Relaxed point defects in Ni2GeSi (P21/m)

Each is one defect in a periodic cell, named by the atoms that it adds and removes. Nearby atoms may have rearranged, and its site needn't be the most stable one. Unless it was free, the lattice is the bulk crystal's, which may come from another functional.

One interstitial H atom (Ge8HNi16Si8), relaxed in r2SCAN with the lattice free:
33
Lattice="5.2155 0 5.7266 0.0384 0 -11.4706 -10.4887 6.7777 5.7527" pbc="T T T"
Ni -2.668 2.516 -6.755
Si 0.973 0.848 -6.17
Si -0.965 2.52 -5.269
H -7.919 5.91 -5.134
Ni 2.676 0.827 -4.687
Ni -0.011 0.834 -4.01
Ni -5.246 4.209 -4.001
Ge -3.611 2.529 -3.348
Ge -8.875 5.91 -3.248
Ge 3.59 0.835 -2.37
Ge -1.645 4.207 -2.361
Ni -0.023 2.531 -1.699
Ni -5.236 5.91 -1.676
Ni -2.688 2.527 -1.02
Ni -7.924 5.91 -0.988
Si 0.919 0.851 -0.45
Si -4.316 4.191 -0.441
Si -0.984 2.523 0.466
Si -6.201 5.91 0.475
Ni 2.63 0.829 1.057
Ni -2.605 4.214 1.066
Ni -0.013 0.827 1.718
Ni -5.247 4.216 1.727
Ge -3.631 2.514 2.387
Ge -8.862 5.91 2.389
Ge 3.572 0.821 3.391
Ge -1.662 4.222 3.399
Ni -0.042 2.512 4.036
Ni -5.296 5.91 4.076
Ni -7.914 5.91 4.718
Si -4.3 4.195 5.309
Si -6.101 5.91 6.197
Ni -2.597 4.216 6.793

One interstitial Co atom (CoGe16Ni32Si16), relaxed in r2SCAN with the lattice free:
65
Lattice="-5.1772 -6.8755 -5.7682 -5.1687 -6.8755 5.7417 -5.1687 6.8755 5.7417" pbc="T T T"
Ni -5.142 -6.034 -4.054
Ge -3.537 -4.306 -3.395
Ge -6.773 -6.035 -2.38
Ge -6.66 -2.717 -2.189
Ni -5.125 -4.377 -1.676
Ni -7.791 -7.737 -1.06
Ni -7.808 -4.343 -1.019
Si -9.376 -9.454 -0.493
Si -9.376 -6.02 -0.493
Si -9.36 -2.57 -0.479
Si -4.205 -2.591 -0.454
Si -6.111 -7.737 0.459
Si -6.109 -4.31 0.483
Si -6.064 -0.861 0.492
Si -0.934 -0.861 0.489
Ni -7.696 -9.43 1.049
Ni -7.696 -6.044 1.049
Ni -7.668 -2.586 1.033
Ni -7.668 0.864 1.033
Ni -2.51 -2.595 1.057
Ni -2.51 0.873 1.057
Ni -10.291 -9.52 1.65
Ni -10.291 -5.954 1.65
Ni -5.178 -5.999 1.715
Ni -10.31 -2.564 1.688
Ni -5.13 -2.607 1.725
Ni -5.13 0.884 1.725
Ge -8.705 -4.292 2.346
Ge -8.7 -0.861 2.334
Ge -3.526 -0.861 2.334
Ni -11.856 -7.737 2.353
Ge -8.75 -7.737 2.401
Ge -3.515 -4.33 2.375
Ge -3.515 2.607 2.375
Ge -6.785 -6.016 3.401
Ge -11.942 -2.563 3.362
Ge -6.765 -2.595 3.379
Ge -6.765 0.872 3.379
Ge -11.829 -5.881 3.553
Ni -5.156 -4.311 4.039
Ni -10.331 -0.861 4.033
Ni -5.137 -0.861 3.999
Ni -5.156 2.589 4.039
Ni -10.293 -4.221 4.065
Co -10.272 -7.737 4.157
Ni -7.8 -0.861 4.646
Ni -12.933 -7.737 4.732
Ni -7.771 -7.737 4.721
Ni -12.976 -4.256 4.722
Ni -7.784 -4.304 4.702
Ni -7.784 2.581 4.702
Si -14.529 -6.028 5.263
Si -9.374 -6.007 5.288
Si -9.368 -2.552 5.296
Si -9.368 0.829 5.296
Si -6.061 -0.861 6.064
Si -11.277 -4.289 6.225
Si -6.085 -4.327 6.195
Si -6.085 2.605 6.195
Ni -7.679 -2.633 6.725
Ni -7.679 0.911 6.725
Ni -10.346 -2.599 7.457
Ge -8.883 -0.861 8.035
Ge -11.953 -2.583 9.143
Ni -10.342 -0.861 9.813
